Relaxed structures: amorphous Zn46In33Si21 oxide

A learned potential made each cell by melting and quenching, and DFT then relaxed it at 0 K.

A cell of the glass, with its volume free (In14O58Si9Zn19), relaxed in r2SCAN+rVV10:
100
Lattice="10.7356 0 0 0 10.7356 0 0 0 10.7356" pbc="T T T"
Si 0.3 4.087 0.192
O 3.026 1.534 0.266
O 4.286 9.236 0.27
O 10.189 5.442 0.445
O 2.413 6.61 0.379
Zn 5.423 5.062 0.595
Zn 10.396 1.237 0.704
O 6.604 3.391 0.736
In 0.446 7.343 0.675
O 9.371 10.306 0.777
O 6.493 6.818 1.053
O 1.5 9.2 1.1
Zn 8.302 5.955 1.159
O 1.292 3.777 1.43
O 9.219 7.692 1.433
Zn 3.228 8.103 1.477
Zn 2.306 5.351 1.925
Si 8.853 9.227 1.893
Zn 2.204 2.142 1.996
O 7.277 9.411 2.126
O 4.217 5.259 2.159
O 0.498 1.225 2.4
Zn 7.125 2.932 2.537
O 7.948 4.741 2.685
O 1.099 6.637 2.791
Zn 0.892 10.016 2.842
In 6.153 7.834 2.874
O 4.112 8.11 3.142
O 9.811 9.342 3.223
O 7.912 1.558 3.582
Zn 9.784 1.704 3.603
O 5.374 3.472 3.605
Si 4.841 5.062 3.637
O 2.936 2.399 3.737
Zn 10.401 7.553 3.838
O 5.113 0.787 3.926
O 9.858 3.788 4.065
O 5.972 6.11 4.099
O 2.303 10.295 4.059
Si 4.468 2.226 4.248
Si 8.561 4.83 4.189
Zn 6.975 0.155 4.533
O 8.905 6.439 4.481
In 4.161 9.635 4.542
Zn 1.93 6.367 4.591
O 3.641 5.286 4.751
O 6.351 8.976 4.764
O 10.474 0.476 5.044
Zn 1.74 1.004 5.046
O 0.924 7.863 5.274
O 7.692 4.266 5.447
Zn 0.094 3.622 5.61
O 4.444 2.62 5.835
In 7.83 7.691 5.84
O 1.291 5.083 5.97
Zn 4.689 6.519 6.044
O 1.357 2.355 6.298
O 8.469 9.73 6.251
O 3.66 8.148 6.413
Si 9.817 10.668 6.403
O 6.728 1.056 6.482
In 2.912 3.836 6.474
O 3.966 10.649 6.496
In 8.037 2.667 6.654
O 6.384 6.758 6.915
In 1.34 8.286 7.19
O 9.511 1.279 7.314
Zn 4.951 1.419 7.253
Zn 0.089 5.635 7.448
O 9.291 6.982 7.366
O 4.135 5.113 7.53
Si 4.015 9.357 7.482
O 0.012 9.86 7.481
O 9.94 3.839 7.564
Zn 7.063 10.256 7.717
In 0.623 2.254 8.343
In 6.162 5.284 8.287
O 1.468 6.624 8.339
O 5.414 9.32 8.273
O 2.786 2.398 8.404
O 7.21 3.48 8.473
O 2.715 9.384 8.48
Si 8.844 7.3 8.908
O 7.753 8.506 9.07
O 5.004 1.629 9.223
Zn 8.942 4.188 9.239
O 7.831 0.432 9.294
In 2.984 5.632 9.333
In 9.622 10.073 9.418
O 1.14 4.134 9.53
O 8.142 5.941 9.524
O 10.171 7.989 9.612
O 5.047 6.324 9.701
O 0.596 0.632 9.762
Si 3.668 2.443 9.775
In 6.877 2.007 10.05
In 5.869 8.214 10.157
O 3.99 3.941 10.275
In 2.542 10.298 10.365
O 9.844 2.951 10.606

A cell of the glass, with its volume free (In14O59Si9Zn20), relaxed in r2SCAN+rVV10:
102
Lattice="10.8577 0 0 0 10.8577 0 0 0 10.8577" pbc="T T T"
O 3.723 2.638 0.065
O 7.361 3.019 0.171
O 9.955 8.72 0.207
O 2.23 6.769 0.254
O 4.974 7.948 0.372
Zn 2.091 0.424 0.793
O 8.088 6.009 0.786
In 4.811 10.295 0.862
O 9.475 1.544 1.079
Zn 1.866 8.593 1.05
Zn 9.977 10.413 1.106
O 10.695 4.391 1.21
O 5.279 4.652 1.242
Si 7.882 2.027 1.328
O 6.944 0.715 1.502
Zn 7.191 4.625 1.726
In 4.249 6.5 1.733
In 9.159 7.516 1.689
Zn 1.281 5.669 1.902
O 3.598 0.804 2.005
O 0.941 10.199 1.973
In 3.669 3.075 2.126
Zn 10.665 2.739 2.313
O 2.902 5.045 2.637
O 5.409 9.344 2.636
O 7.933 2.984 2.693
O 0.118 6.975 2.702
O 2.794 8.037 2.732
O 8.887 9.784 2.711
O 1.703 2.431 2.954
Zn 2.109 0.495 3.34
In 6.82 10.583 3.348
O 8.396 6.695 3.501
O 10.118 1.274 3.649
O 5.089 6.658 3.716
Zn 1.113 8.455 3.712
O 4.711 3.409 3.906
Si 9.613 10.614 3.955
O 10.35 3.949 4.165
In 4.194 8.666 4.258
O 5.625 0.944 4.444
Zn 6.845 7.128 4.432
In 10.09 6.027 4.476
Zn 4.093 5.192 4.567
O 10.772 9.744 4.6
In 8.727 2.534 4.711
O 2.721 10.164 4.744
O 8.278 0.096 4.894
In 1.302 3.171 4.886
Si 5.45 2.422 4.978
O 6.084 8.738 5.41
O 6.884 3.138 5.461
O 0.525 7.421 5.451
O 1.77 1.457 5.783
O 2.361 4.723 5.764
O 3.557 7.746 6.109
Si 2.366 0.038 6.194
O 4.511 2.442 6.3
O 7.455 6.67 6.325
Zn 10.656 9.051 6.446
Zn 7.243 9.876 6.412
O 4.997 5.279 6.455
O 9.613 2.188 6.593
O 9.866 5.45 6.554
In 1.937 6.66 6.692
In 5.413 7.256 7.026
Zn 6.471 4.108 7.133
O 1.348 10.012 7.132
O 3.673 10.79 7.201
Si 8.592 6.137 7.336
O 9.029 9.522 7.27
Zn 8.977 0.647 7.518
In 3.612 4.042 7.473
O 6.909 0.497 7.621
Zn 9.647 3.699 7.677
In 5.001 1.301 8.067
O 8.002 4.76 8.109
O 2.762 2.432 8.453
O 2.566 5.648 8.482
O 5.396 3.364 8.601
O 8.936 7.065 8.584
O 4.803 8.578 8.605
In 2.866 9.432 8.625
O 1.482 7.841 8.664
O 6.078 6.516 9.141
Zn 9.096 8.888 9.266
O 9.077 0.197 9.482
O 10.117 3.445 9.53
Si 1.67 6.506 9.591
Zn 7.133 10.856 9.619
O 0.156 5.902 9.825
Zn 7.814 5.892 9.824
Si 5.769 7.972 9.816
O 5.313 0.441 9.982
Si 2.397 2.638 9.995
O 7.105 8.891 9.98
Zn 10.177 1.589 10.051
O 1.251 1.539 10.408
O 1.714 4.058 10.371
Zn 5.532 3.518 10.483
Si 0.126 4.419 10.477
O 2.874 9.779 10.668

A cell of the glass, with its volume free (In14O59Si9Zn20), relaxed in r2SCAN+rVV10:
102
Lattice="10.7967 0 0 0 10.7967 0 0 0 10.7967" pbc="T T T"
O 1.623 10.042 0.262
O 7.5 5.413 0.459
In 5.537 4.648 0.597
Zn 0.065 7.704 0.728
O 3.707 1.032 0.897
Si 8.534 9.328 1.043
O 7.819 0.014 1.099
Zn 0.274 0.329 1.091
Zn 7.952 2.047 1.148
Zn 2.948 6.343 1.074
O 6.143 2.785 1.177
O 3.48 3.943 1.218
In 3.34 9.867 1.345
O 9.261 3.608 1.374
O 9.782 6.212 1.502
O 10.085 9.372 1.479
Si 8.601 5.118 1.647
Zn 5.841 7.854 1.771
O 4.859 6.202 2.074
O 1.587 7.248 2.123
O 7.698 8.456 2.182
In 4.378 2.298 2.347
O 5.12 9.515 2.393
O 0.537 1.335 2.664
In 6.781 0.007 2.86
Zn 0.266 6.199 3.021
O 7.839 5.041 3.072
O 8.063 1.851 3.316
In 10.015 2.648 3.439
O 2.686 10.03 3.362
Zn 2.309 8.177 3.705
O 5.395 1.168 3.812
Zn 1.837 0.879 3.992
O 3.038 2.45 4.043
O 10.585 4.645 3.966
Zn 8.139 8.233 4.075
O 5.199 3.927 4.189
In 5.268 6.082 4.268
O 9.847 7.358 4.392
Zn 4.491 9.916 4.385
O 4.11 7.844 4.609
O 6.928 9.719 4.661
In 6.775 2.592 4.828
Si 3.769 3.523 5.043
In 8.758 5.395 4.953
O 7.155 6.825 5.045
O 2.87 4.874 5.053
O 1.48 7.398 5.266
O 10.649 2.502 5.426
Zn 1.065 4.265 5.506
O 9.148 10.583 5.609
Si 10.748 7.373 5.797
O 1.692 0.291 5.864
Si 7.63 10.412 6.002
Zn 10.639 0.686 6.227
O 8.057 3.836 6.19
O 6.863 1.054 6.293
O 4.249 10.364 6.313
O 4.266 3.027 6.508
O 10.408 5.901 6.477
O 5.075 5.969 6.464
In 3.289 7.281 6.5
O 10.399 8.519 6.83
Zn 6.515 7.232 6.924
Si 2.761 10.552 6.947
Zn 9.95 3.302 7.135
O 7.292 9.294 7.191
O 1.156 3.862 7.45
O 2.382 9.031 7.47
Zn 5.447 9.842 7.89
In 4.322 4.619 7.954
O 2.701 6.083 8.026
O 10.534 1.611 8.075
In 6.546 1.888 8.228
Zn 7.92 4.789 8.248
O 4.857 8.017 8.21
O 2.593 0.627 8.337
O 7.843 6.743 8.282
Zn 1.636 2.299 8.397
In 9.133 8.494 8.412
In 0.746 5.598 8.609
O 8.155 0.753 8.725
O 6.304 3.849 8.682
O 9.694 4.348 8.944
O 5.363 0.491 9.062
O 10.347 10.084 9.109
Si 9.671 0.759 9.178
In 1.478 9.062 9.296
O 3.523 3.276 9.458
O 0.148 7.43 9.546
Si 4.612 7.478 9.734
Zn 3.835 1.257 9.827
O 4.788 5.838 9.816
Zn 7.39 6.977 10.173
O 8.433 8.577 10.412
O 1.319 2.694 10.51
Zn 10.279 3.331 10.498
O 3.256 7.992 10.511
O 1.835 5.246 10.571
O 5.832 8.049 10.635
O 9.776 1.39 10.69
Si 2.517 3.772 10.683

A cell of the glass, with its volume free (In14O58Si9Zn19), relaxed in r2SCAN+rVV10:
100
Lattice="10.8107 0 0 0 10.8107 0 0 0 10.8107" pbc="T T T"
O 9.539 8.094 0.049
O 4.779 7.652 0.099
O 9.659 2.656 0.28
In 5.467 3.68 0.443
In 3.518 9.275 0.358
O 6.87 2.152 0.461
Si 8.936 9.493 0.481
O 10.154 10.613 0.452
In 1.436 6.684 0.677
O 3.14 5.286 0.834
O 8.444 5.751 0.814
O 3.837 2.299 0.865
In 0.754 1.163 1.349
In 10.219 4.404 1.429
O 5.228 10.352 1.352
O 2.462 10.707 1.484
Zn 8.275 2.351 1.723
Zn 4.418 6.588 1.728
O 2.652 7.946 1.814
Zn 2.72 3.712 1.875
O 8.283 9.407 1.988
Zn 6.351 8.975 2.076
O 0.907 3.067 2.239
O 5.485 4.71 2.202
O 0.144 6.169 2.319
In 4.062 0.906 2.612
In 7.358 5.765 2.664
O 8.635 3.962 2.798
O 5.922 7.327 2.804
Zn 1.928 9.389 3.014
O 8.467 1.09 3.134
O 0.098 8.561 3.333
O 0.557 0.502 3.357
In 9.653 10.194 3.409
O 5.927 1.901 3.505
O 3.316 2.749 3.515
Si 10.434 7.021 3.618
O 8.837 6.81 3.951
O 3.435 10.147 4.102
Si 7.251 1.292 4.193
Zn 1.095 2.395 4.163
In 5.057 3.728 4.177
O 6.773 4.89 4.57
O 6.852 10.56 4.589
Zn 8.753 3.826 4.776
O 0.464 6.576 4.932
O 10.732 3.932 4.959
O 7.868 2.136 5.433
Zn 4.507 9.018 5.355
O 9.175 9.713 5.51
Si 0.754 5.15 5.641
Zn 2.414 0.018 5.717
O 2.328 4.837 5.665
O 6.668 8.34 5.714
In 7.307 6.41 5.829
Si 7.484 9.72 5.824
O 1.672 1.701 5.851
O 3.471 7.658 6.15
O 4.59 3.652 6.251
Zn 3.871 5.771 6.51
Zn 2.707 3.08 6.605
O 8.517 4.914 6.63
O 0.941 9.365 6.637
O 4.111 10.512 6.744
Si 10.179 9.64 6.911
Zn 8.385 1.429 7.227
O 0.253 5.392 7.211
O 7.39 10.465 7.218
O 5.838 5.909 7.28
O 10.004 0.271 7.692
O 9.405 8.47 7.742
In 5.973 3.848 7.824
Si 9.661 4.786 7.768
In 2.241 8.02 7.809
O 7.137 2.284 8.335
O 9.757 3.262 8.288
Si 4.469 10.171 8.278
O 3.342 6.264 8.432
O 5.56 8.991 8.401
O 2.159 3.314 8.486
Zn 7.558 9.059 8.664
In 5.226 7.016 9.016
O 3.106 9.605 9.038
O 9.302 5.76 9.06
O 4.85 0.634 9.247
Zn 10.27 7.542 9.205
Zn 10.647 0.359 9.449
O 4.552 3.742 9.409
Zn 0.46 3.21 9.532
O 7.264 7.245 9.537
Zn 2.767 4.873 9.616
O 1.273 7.723 9.644
In 3.279 1.968 9.664
Zn 8.2 2.834 9.807
O 7.025 4.634 9.804
O 1.261 1.425 10.12
Si 7.991 5.924 10.088
O 7.785 10.101 10.287
O 0.709 4.874 10.587
Zn 6.248 0.439 10.683

A cell of the glass, with its volume free (In14O59Si9Zn20), relaxed in r2SCAN+rVV10:
102
Lattice="10.8378 0 0 0 10.8378 0 0 0 10.8378" pbc="T T T"
O 5.737 4.627 0.157
Zn 9.457 7.191 0.342
O 0.913 4.036 0.426
O 9.092 5.278 0.607
O 4.758 10.098 0.626
Si 4.242 4.711 0.723
O 7.697 0.054 0.926
Si 8.646 1.369 0.923
O 7.434 7.773 0.858
Zn 0.993 8.228 0.881
O 10.212 0.861 1.031
O 3.459 3.291 0.992
O 2.418 0.839 1.113
In 4.608 1.299 1.274
O 2.644 8.496 1.814
Zn 8.553 9.147 1.868
In 10.301 4.455 2.019
O 4.325 5.544 2.107
O 10.227 8.015 2.072
O 8.457 2.324 2.259
O 5.782 2.735 2.334
Zn 0.86 1.008 2.388
Zn 2.216 3.785 2.534
O 1.347 5.618 2.743
Zn 2.937 6.861 2.666
Zn 3.278 9.809 3.021
O 0.506 2.867 3.057
Si 7.135 2.546 3.185
O 4.46 0.5 3.271
O 7.796 9.595 3.6
In 5.213 4.663 3.788
O 1.518 10.693 3.763
O 9.61 5.084 3.872
In 10.811 6.875 3.912
O 7.23 3.96 4.004
O 3.373 3.56 4.064
O 4.756 8.803 4.287
O 6.982 1.475 4.407
O 6.187 6.464 4.377
O 3.673 6.467 4.501
Zn 4.233 1.904 4.623
In 5.998 10.441 4.569
Zn 8.009 5.908 4.738
O 1.284 8.235 4.685
O 9.036 7.619 4.94
Si 8.643 9.192 4.937
Si 0.852 9.754 4.913
In 10.714 3.515 5.046
Si 4.953 7.36 4.998
O 10.057 10.053 4.999
Zn 2.526 5.044 5.117
O 0.724 5.37 5.622
O 5.267 3.404 5.819
O 9.328 2.314 5.948
O 4.646 0.529 6.054
In 7.365 2.939 6.066
O 7.582 9.686 6.117
O 1.196 2.247 6.268
O 1.388 10.337 6.364
O 7.846 4.972 6.502
Zn 2.75 0.845 6.602
O 5.147 7.47 6.614
Zn 10.546 0.962 6.696
O 3.329 4.926 6.854
Si 4.356 3.729 7.151
O 0.149 8.073 7.446
In 0.851 6.15 7.549
Zn 7.89 0.203 7.722
O 3.579 2.404 7.711
Zn 6.548 8.298 7.671
O 6.879 1.881 7.819
Si 8.376 5.609 7.892
O 8.177 7.217 7.887
O 9.717 10.698 8.043
Zn 1.568 2.898 8.056
In 1.854 9.082 8.099
O 9.909 5.124 8.212
O 2.574 7.198 8.205
In 5.019 0.698 8.288
O 5.257 4.374 8.331
In 4.372 6.346 8.362
Zn 9.486 8.564 8.43
O 3.22 10.562 8.563
O 6.502 10.009 8.66
O 1.545 4.634 8.871
O 7.665 4.944 9.214
O 0.756 1.742 9.363
O 5.747 7.427 9.474
In 6.561 3.17 9.624
Zn 9.513 4.106 9.935
In 10.584 10.815 9.97
O 5.248 1.697 10.143
O 1.317 9.456 10.174
O 9.378 9.011 10.283
Si 1.56 5.279 10.364
O 8.497 2.382 10.459
O 3.187 5.554 10.611
O 0.691 6.61 10.551
In 6.43 9.269 10.639
Zn 6.841 6.219 10.668
Zn 3.033 10.103 10.703
Zn 1.836 2.28 10.829

A cell of the glass, with its volume free (In14O58Si9Zn19), relaxed in r2SCAN+rVV10:
100
Lattice="10.8985 0 0 0 10.8985 0 0 0 10.8985" pbc="T T T"
Zn 2.955 1.831 0.048
O 1.419 3.212 0.132
O 10.325 8.57 0.33
O 4.36 3.152 0.417
O 7.631 1.427 0.531
O 0.516 6.133 0.617
Si 10.015 6.986 0.703
O 5.831 7.315 0.688
Zn 1.451 8.82 0.842
In 5.864 0.228 0.895
Zn 3.986 6.802 0.878
O 7.397 9.52 0.91
O 8.985 4.168 1.541
In 9.5 10.566 1.457
In 0.075 3.415 1.677
O 3.167 5.19 1.725
Si 6.389 8.482 1.685
Si 4.089 3.866 1.898
O 2.677 7.833 1.926
In 7.275 3.062 2.01
O 10.256 1.566 2.085
O 5.124 9.431 2.076
O 0.649 10.111 2.079
O 9.519 6.954 2.255
O 5.579 4.388 2.419
Zn 1.6 6.271 2.388
O 5.841 1.5 2.523
O 3.206 2.765 2.697
O 6.932 7.734 3.02
O 0.487 4.925 3.157
Zn 9.359 5.186 3.267
O 8.539 10.209 3.338
Zn 3.849 8.84 3.42
Zn 6.067 6.009 3.554
Si 0.84 9.855 3.664
In 8.833 8.171 3.771
O 8.072 2.252 3.897
Zn 10.028 1.738 3.987
O 0.267 8.349 4.012
In 6.956 0.48 4.071
O 2.398 9.944 4.132
In 4.11 1.69 4.183
O 4.415 7.034 4.213
O 7.745 5.304 4.287
O 10.889 0.032 4.591
O 5.031 10.725 4.578
O 10.539 3.279 4.975
Zn 1.204 4.392 4.969
O 5.407 3.055 5.113
Zn 7.254 3.632 5.106
O 2.993 5.042 5.367
O 2.521 1.685 5.545
Si 3.596 6.556 5.542
O 9.149 8.313 5.774
In 0.481 7.804 6.049
Zn 2.248 10.628 5.983
O 2.558 7.641 6.102
O 7.121 0.502 6.282
Zn 4.472 4.082 6.338
O 0.22 5.696 6.34
In 9.772 10.339 6.318
Zn 5.36 10.402 6.471
O 6.116 8.652 6.647
O 4.731 6.314 6.779
O 7.753 3.138 6.947
In 9.987 3.401 6.916
O 0.794 9.741 7.042
O 9.473 1.323 7.091
Si 7.847 1.546 7.289
O 3.735 0.04 7.356
Zn 8.071 8.101 7.449
In 2.667 2.031 7.583
Si 5.432 7.58 7.636
O 0.91 3.059 7.846
Si 10.897 5.888 7.983
O 4.195 3.358 8.067
O 10.429 7.442 8.074
O 8.897 9.685 8.116
O 9.724 4.867 8.404
O 6.726 6.984 8.435
O 4.274 8.261 8.572
O 1.416 5.774 8.746
O 7.485 1.245 8.856
Zn 2.709 7.163 8.87
In 10.618 9.279 9.172
In 3.269 10.147 9.192
O 1.982 1.015 9.388
Zn 0.443 2.258 9.536
In 5.016 4.27 9.668
O 1.769 8.832 9.798
O 9.489 2.668 9.937
Si 8.564 1.345 10.084
O 3.688 5.862 10.063
Zn 8.801 4.482 10.176
O 9.674 0.154 10.309
Zn 7.016 6.537 10.3
O 6.862 4.551 10.378
Zn 1.901 5.02 10.5
O 8.924 6.443 10.559
O 4.166 0.273 10.732
